Relaxed structures from a DFT study of the aqueous cleavage of the Zr-O bond of Zr(OH)3-OZr(OH)3 (a cluster model of ZrO2) by acid hydrolysis with H3O⁺; 3 further explicit waters, hydrolysis

They can include metastable forms and fragments. Learned potentials proposed many of the starting structures.

The reactants' complex (15 H, 11 O and 2 Zr atoms, charge +1, singlet), relaxed in B3LYP-D4 in a continuum of water:
28
pbc="F F F"
O 0.581 -1.145 -3.226
Zr 1.265 -1.24 -1.342
O 3.02 -2.039 -1.677
O 2.007 0.512 -0.498
O -0.661 -0.326 -0.772
Zr -1.647 0.208 1.064
O -1.977 0.467 3.009
O -1.486 2.328 0.411
O -1.261 -1.932 1.419
O 0.635 2.798 -1.019
O 0.568 -2.757 -0.132
O -3.481 0.159 0.415
O 0.502 0.656 1.636
H -0.666 2.57 -0.138
H 3.896 -2.426 -1.769
H 2.966 0.61 -0.408
H -1.404 0.438 3.787
H -2.257 2.723 -0.025
H -0.515 -2.357 0.845
H 1.207 1.998 -0.871
H -1.173 -2.256 2.329
H -4.256 0.389 -0.111
H 1.164 3.554 -0.723
H 1.146 -3.484 0.141
H 1.116 -1.429 -3.981
H -1.184 -0.057 -1.544
H 0.71 1.348 2.281
H 1.187 0.689 0.9

The products' complex (15 H, 11 O and 2 Zr atoms, charge +1, singlet), relaxed in B3LYP-D4 in a continuum of water:
28
pbc="F F F"
O -2.007 0.976 -0.834
Zr -2.706 -0.566 0.316
O -1.301 -1.813 -0.979
O -3.895 0.507 1.44
O -4.124 -1.73 -0.497
Zr 2.182 0.103 -0.177
O 2.598 2.267 0.581
O 1.255 -1.672 -0.539
O 3.223 0.397 -1.842
O 0.526 1.2 -1.23
O -1.38 -1.147 1.757
O 3.648 -0.48 1.002
O 0.733 0.362 1.526
H 1.53 -2.485 -0.089
H -0.299 -1.759 -0.836
H -4.438 1.103 1.964
H 2.239 3.001 0.055
H -0.476 1.12 -1.061
H 3.036 0.82 -2.691
H 0.646 1.438 -2.162
H -1.453 -1.877 -1.934
H 3.905 -0.572 1.928
H -1.071 -2.064 1.814
H 3.522 2.497 0.773
H -2.414 1.85 -0.735
H -3.913 -2.489 -1.06
H -0.083 -0.227 1.641
H 0.515 1.241 1.871
